Relaxed structures: I4/mmm Ba2SnO4(001) on I-42d AgAlS2(101)

4 cells of Ba2SnO4(001) on 2 of AgAlS2(101), with [1-10] along [010]; the film is strained by +0.3% and −2.6% in the plane and +1.1% along its normal. The learned potential PET-MAD placed the film on the substrate, for up to three pairs of terminations. DFT then relaxed up to 6 Å on each side of the interface, with the rest of the substrate held and the rest of the film rigid, and the same atoms of each slab alone.

The interface (16 Ag, 16 Al, 24 Ba, 48 O, 32 S and 12 Sn atoms), relaxed in r2SCAN+rVV10:
148
Lattice="5.7075 0 0 0 11.7561 0 0 0 51.84" pbc="T T F"
S 2.004 2.576 6.577
S 4.857 8.454 6.577
Ag 0.199 1.154 7.054
Ag 3.052 7.032 7.054
Ag 0.299 3.887 7.835
Ag 3.152 9.765 7.835
S 4.156 0.287 8.383
S 1.302 6.165 8.383
Al 2.778 2.108 8.595
Al 5.631 7.986 8.595
S 4.008 3.885 9.321
S 1.154 9.763 9.321
Al 2.858 5.718 9.973
Al 0.005 11.596 9.973
S 1.434 1.535 10.359
S 4.288 7.413 10.359
Ag 5.686 3.453 11.196
Ag 2.833 9.331 11.196
S 1.679 5.259 11.831
S 4.532 11.137 11.831
Ag 2.854 1.197 12.455
Ag 0 7.075 12.455
S 4.281 3.135 13.298
S 1.427 9.013 13.298
Al 2.854 4.829 13.702
Al 0 10.707 13.702
S 1.175 0.767 14.326
S 4.029 6.645 14.326
Al 0 2.583 14.949
Al 2.854 8.461 14.949
S 1.427 4.276 15.353
S 4.281 10.154 15.353
Ag 2.854 0.336 16.197
Ag 0 6.214 16.197
S 4.532 2.152 16.821
S 1.679 8.03 16.821
Ag 2.854 3.968 17.444
Ag 0 9.846 17.444
S 1.427 0.028 18.288
S 4.281 5.906 18.288
Al 0 1.722 18.692
Al 2.854 7.6 18.692
S 1.175 3.538 19.316
S 4.029 9.416 19.316
Al 0 5.353 19.939
Al 2.854 11.232 19.939
S 4.257 1.19 20.346
S 1.409 7.059 20.354
Ag 2.816 3.102 21.271
Ag 5.588 8.939 21.333
S 4.471 4.98 21.768
S 1.699 10.726 21.79
Ag 5.537 0.515 22.459
Ag 2.642 6.716 22.563
S 1.164 2.651 23.147
S 4.221 8.529 23.424
Al 5.662 4.564 23.642
Al 2.81 10.262 23.706
Al 3.183 2.3 23.939
S 3.987 0.322 24.45
S 1.151 6.189 24.538
S 4.046 3.942 25.057
Al 5.664 8.062 25.17
S 1.312 9.853 25.253
O 5.197 7.854 26.806
Ba 2.737 8.153 27.634
Ba 5.577 5.241 27.701
Ba 5.562 11.427 27.667
Ba 2.755 2.436 27.83
O 2.71 5.339 27.815
O 2.788 11.484 27.786
O 5.615 2.363 27.856
O 1.247 9.725 29.539
O 4.162 9.687 29.579
O 1.271 6.893 29.707
Sn 2.727 5.372 29.805
O 4.203 6.857 29.752
Sn 2.729 11.216 29.754
Sn 5.592 2.409 29.875
O 1.302 3.898 29.904
O 4.151 3.886 29.883
Sn 5.578 8.312 29.931
O 1.306 0.931 29.96
O 4.162 0.937 29.973
Ba 2.732 2.422 31.781
Ba 5.582 5.322 31.771
Ba 2.729 8.298 31.769
O 2.722 11.02 31.829
Ba 5.584 11.261 31.774
O 2.722 5.479 31.874
O 5.594 8.375 31.945
O 5.588 2.454 31.964
O 2.729 2.413 34.433
O 5.583 5.352 34.433
O 2.729 8.291 34.433
O 5.583 11.23 34.433
Ba 5.584 2.417 34.545
Ba 2.73 5.356 34.545
Ba 5.584 8.295 34.545
Ba 2.73 11.234 34.545
O 1.304 0.944 36.52
O 4.156 0.945 36.519
Sn 2.73 2.414 36.52
O 1.302 3.884 36.519
O 4.157 3.883 36.52
Sn 5.583 5.354 36.52
O 1.304 6.822 36.52
O 4.156 6.823 36.519
Sn 2.73 8.293 36.52
O 1.302 9.762 36.519
O 4.157 9.761 36.52
Sn 5.583 11.232 36.52
Ba 5.584 2.416 38.493
Ba 2.73 5.355 38.493
Ba 5.584 8.294 38.493
Ba 2.73 11.233 38.493
O 2.729 2.414 38.607
O 5.583 5.353 38.607
O 2.729 8.292 38.607
O 5.583 11.231 38.607
O 5.584 2.417 41.132
O 2.731 5.356 41.132
O 5.584 8.295 41.132
O 2.731 11.234 41.132
Ba 2.728 2.417 41.248
Ba 5.582 5.356 41.248
Ba 2.728 8.295 41.248
Ba 5.582 11.234 41.248
O 1.303 0.945 43.214
O 4.157 0.946 43.215
Sn 5.584 2.416 43.217
O 1.304 3.885 43.215
O 4.157 3.884 43.214
Sn 2.73 5.355 43.217
O 1.303 6.823 43.214
O 4.157 6.824 43.215
Sn 5.584 8.294 43.217
O 1.304 9.763 43.215
O 4.157 9.762 43.214
Sn 2.73 11.233 43.217
Ba 2.733 2.417 45.185
Ba 5.587 5.356 45.185
Ba 2.733 8.295 45.185
Ba 5.587 11.234 45.185
O 5.585 2.414 45.268
O 2.731 5.353 45.268
O 5.585 8.292 45.268
O 2.731 11.231 45.268

The strained slab of I4/mmm Ba2SnO4(001) alone (24 Ba, 48 O and 12 Sn atoms), relaxed in r2SCAN+rVV10:
84
Lattice="5.7075 0 0 0 11.7561 0 0 0 30.72" pbc="T T F"
O 5.584 2.412 6.606
O 2.731 5.351 6.606
O 5.584 8.29 6.606
O 2.731 11.229 6.606
Ba 2.731 2.415 6.703
Ba 5.585 5.354 6.703
Ba 2.731 8.293 6.703
Ba 5.585 11.232 6.703
O 1.304 0.944 8.662
O 4.158 0.944 8.662
Sn 5.584 2.414 8.659
O 1.304 3.883 8.662
O 4.157 3.883 8.662
Sn 2.731 5.353 8.659
O 1.304 6.822 8.662
O 4.158 6.822 8.662
Sn 5.584 8.292 8.659
O 1.304 9.761 8.662
O 4.157 9.761 8.662
Sn 2.731 11.231 8.659
Ba 2.73 2.414 10.636
Ba 5.584 5.353 10.636
Ba 2.73 8.292 10.636
Ba 5.584 11.231 10.636
O 5.584 2.413 10.743
O 2.73 5.352 10.743
O 5.584 8.291 10.743
O 2.73 11.23 10.743
O 2.729 2.411 13.276
O 5.583 5.351 13.276
O 2.729 8.29 13.276
O 5.583 11.229 13.276
Ba 5.584 2.415 13.387
Ba 2.73 5.354 13.387
Ba 5.584 8.293 13.387
Ba 2.73 11.232 13.387
O 1.304 0.942 15.362
O 4.156 0.943 15.362
Sn 2.73 2.413 15.362
O 1.302 3.882 15.362
O 4.157 3.881 15.362
Sn 5.583 5.352 15.362
O 1.304 6.82 15.362
O 4.156 6.821 15.362
Sn 2.73 8.291 15.362
O 1.302 9.76 15.362
O 4.157 9.759 15.362
Sn 5.583 11.23 15.362
Ba 5.584 2.414 17.336
Ba 2.73 5.353 17.336
Ba 5.584 8.292 17.336
Ba 2.73 11.231 17.336
O 2.729 2.412 17.45
O 5.583 5.351 17.45
O 2.729 8.29 17.45
O 5.583 11.229 17.45
O 5.584 2.415 19.975
O 2.731 5.354 19.975
O 5.584 8.293 19.975
O 2.731 11.232 19.975
Ba 2.728 2.415 20.09
Ba 5.582 5.354 20.09
Ba 2.728 8.293 20.09
Ba 5.582 11.232 20.09
O 1.303 0.944 22.056
O 4.157 0.944 22.058
Sn 5.584 2.414 22.059
O 1.304 3.883 22.058
O 4.157 3.882 22.056
Sn 2.731 5.353 22.059
O 1.303 6.822 22.056
O 4.157 6.822 22.058
Sn 5.584 8.292 22.059
O 1.304 9.761 22.058
O 4.157 9.761 22.056
Sn 2.731 11.231 22.059
Ba 2.733 2.415 24.028
Ba 5.587 5.354 24.028
Ba 2.733 8.293 24.028
Ba 5.587 11.232 24.028
O 5.585 2.412 24.111
O 2.731 5.351 24.111
O 5.585 8.29 24.111
O 2.731 11.229 24.111

The interface (16 Ag, 16 Al, 24 Ba, 48 O, 32 S and 12 Sn atoms), relaxed in r2SCAN+rVV10:
148
Lattice="5.7075 0 0 0 11.7561 0 0 0 51.84" pbc="T T F"
S 4.214 0.353 6.623
S 1.361 6.231 6.623
S 4.085 3.973 7.424
S 1.231 9.851 7.424
Al 3.216 1.971 7.638
Al 0.363 7.849 7.638
Al 2.831 5.673 8.173
Al 5.684 11.551 8.173
S 1.316 1.601 8.694
S 4.169 7.479 8.694
Ag 5.572 3.585 9.434
Ag 2.718 9.463 9.434
S 1.691 5.254 10.102
S 4.545 11.132 10.102
Ag 2.859 1.194 10.682
Ag 0.005 7.072 10.682
S 4.281 3.135 11.571
S 1.427 9.013 11.571
Al 2.854 4.829 11.975
Al 0 10.707 11.975
S 1.175 0.767 12.599
S 4.029 6.645 12.599
Al 0 2.583 13.223
Al 2.854 8.461 13.223
S 1.427 4.276 13.626
S 4.281 10.154 13.626
Ag 2.854 0.336 14.47
Ag 0 6.214 14.47
S 4.532 2.152 15.094
S 1.679 8.03 15.094
Ag 2.854 3.968 15.717
Ag 0 9.846 15.717
S 1.427 0.028 16.561
S 4.281 5.906 16.561
Al 0 1.722 16.965
Al 2.854 7.6 16.965
S 1.175 3.538 17.589
S 4.029 9.416 17.589
Al 0 5.353 18.212
Al 2.854 11.232 18.212
S 4.281 1.169 18.616
S 1.427 7.047 18.616
Ag 2.854 3.107 19.46
Ag 0 8.985 19.46
S 4.532 4.923 20.084
S 1.679 10.801 20.084
Ag 2.967 6.81 20.638
Ag 5.598 0.796 20.816
S 1.435 2.753 21.465
S 4.298 8.747 21.574
Al 0.008 4.415 21.922
Al 2.812 10.378 22.006
S 1.152 6.322 22.367
S 3.94 0.426 22.733
Al 2.773 2.332 23.246
Al 5.688 8.069 23.217
S 4.339 3.924 23.608
S 1.409 9.792 23.723
Ag 2.979 6.088 23.915
Ag 0.337 0.391 24.099
S 1.607 2.239 25.079
S 4.845 7.246 25.072
Ag 0.484 4.723 25.424
Ag 2.784 8.696 25.45
O 0.277 5.263 27.627
O 3.015 8.655 27.63
Ba 3.127 5.322 27.727
Ba 3.048 11.525 27.749
O 3.161 2.574 27.85
Ba 0.206 8.577 27.763
O 0.214 11.371 27.776
Ba 0.22 2.453 27.878
O 4.512 6.96 29.549
O 1.667 6.956 29.579
Sn 0.247 5.497 29.723
Sn 3.074 8.43 29.715
O 1.659 1.077 29.835
O 1.665 4.036 29.843
O 1.658 9.892 29.825
O 4.503 9.875 29.789
Sn 0.224 11.355 29.821
O 4.506 1.064 29.876
Sn 3.096 2.561 29.858
O 4.524 4.056 29.854
Ba 3.092 5.53 31.729
Ba 0.229 8.407 31.728
Ba 0.238 2.562 31.773
O 0.241 5.625 31.812
O 3.092 8.322 31.801
Ba 3.082 11.34 31.755
O 3.087 2.565 31.912
O 0.229 11.332 31.892
O 0.234 2.548 34.391
O 3.088 5.487 34.391
O 0.234 8.426 34.391
O 3.088 11.365 34.391
Ba 3.089 2.551 34.503
Ba 0.235 5.49 34.503
Ba 3.089 8.429 34.503
Ba 0.235 11.368 34.503
O 1.661 1.079 36.477
O 4.516 1.079 36.477
Sn 0.234 2.549 36.477
O 1.662 4.018 36.477
O 4.514 4.018 36.477
Sn 3.088 5.488 36.477
O 1.661 6.957 36.477
O 4.516 6.957 36.477
Sn 0.234 8.427 36.477
O 1.662 9.896 36.477
O 4.514 9.896 36.477
Sn 3.088 11.366 36.477
Ba 3.089 2.551 38.451
Ba 0.235 5.49 38.451
Ba 3.089 8.429 38.451
Ba 0.235 11.368 38.451
O 0.234 2.548 38.565
O 3.088 5.487 38.565
O 0.234 8.426 38.565
O 3.088 11.366 38.565
O 3.089 2.551 41.09
O 0.235 5.49 41.09
O 3.089 8.43 41.09
O 0.235 11.369 41.09
Ba 0.233 2.551 41.205
Ba 3.087 5.49 41.205
Ba 0.233 8.429 41.205
Ba 3.087 11.368 41.205
O 1.662 1.08 43.173
O 4.515 1.08 43.172
Sn 3.089 2.55 43.174
O 1.661 4.019 43.172
O 4.516 4.019 43.173
Sn 0.235 5.489 43.174
O 1.662 6.958 43.173
O 4.515 6.958 43.172
Sn 3.089 8.428 43.174
O 1.661 9.897 43.172
O 4.516 9.898 43.173
Sn 0.235 11.367 43.174
Ba 0.238 2.552 45.143
Ba 3.091 5.491 45.143
Ba 0.238 8.43 45.143
Ba 3.091 11.369 45.143
O 3.089 2.548 45.226
O 0.235 5.487 45.226
O 3.089 8.427 45.226
O 0.235 11.366 45.226
